Relaxed crystal structures

MnPtO3 (R3c), relaxed in r2SCAN+U:
{"group": "R3c", "cell": {"a": 5.337, "c": 13.488}, "sites": [["Mn", "6a", 0, 0, 0.287], ["Pt", "6a", 0, 0, 0.0048], ["O", "18b", 0.0474, 0.3584, 0.0756]]}

MnPoO3 (R-3), relaxed in r2SCAN+U:
{"group": "R-3", "cell": {"a": 5.465, "c": 17.137}, "sites": [["Po", "6c", 0, 0, 0.1215], ["Mn", "6c", 0, 0, 0.3393], ["O", "18f", 0.9934, 0.3222, 0.2637]]}

MnPoO3 (Ibca), relaxed in r2SCAN+U:
{"group": "Ibca", "cell": {"a": 10.462, "b": 10.478, "c": 10.337}, "sites": [["Mn", "8b", 0.25, 0.25, 0.25], ["Mn", "8c", 0.4695, 0, 0.25], ["Po", "8d", 0.25, 0.4678, 0], ["Po", "8e", 0, 0.25, 0.4645], ["O", "16f", 0.3904, 0.1531, 0.3793], ["O", "16f", 0.38, 0.3922, 0.1565], ["O", "16f", 0.1528, 0.3791, 0.3878]]}

MnPoO3 (Pbca), relaxed in r2SCAN+U:
{"group": "Pbca", "cell": {"a": 10.322, "b": 10.653, "c": 10.325}, "sites": [["Mn", "8c", 0.2692, 0.2356, 0.2602], ["Mn", "8c", 0.4782, -0.01, 0.2405], ["Po", "8c", 0.2628, 0.4735, 1.0224], ["Po", "8c", 0.0142, 0.2463, 0.4735], ["O", "8c", 0.4364, 0.1319, 0.3852], ["O", "8c", 0.4074, 0.3595, 0.1714], ["O", "8c", 0.1737, 0.3453, 0.4088], ["O", "8c", 0.8602, 0.6587, 0.8716], ["O", "8c", 0.8574, 0.9231, 0.6346], ["O", "8c", 0.6523, 0.901, 0.8698]]}
